Relaxed surfaces of CuPtPd (P3m1)

Miller indices refer to the conventional cell with roughly a = 2.7 Å, c = 6.6 Å. A slab's termination, or an adsorbate's site, needn't be the most stable one. Unless it was free, the lattice is the bulk crystal's, which may come from another functional.

A (0001) slab (2 Cu, 2 Pd and 2 Pt atoms), relaxed in r2SCAN with the first 2 atoms held:
6
Lattice="2.7221 0 0 -1.3611 2.3574 0 0 0 25.0365" pbc="T T F"
Pt 0 1.572 11.333
Pd 1.361 0.786 13.704
Pd 1.361 0.786 7.147
Cu 0 0 9.221
Cu 0 0 15.789
Pt 0 1.572 17.888
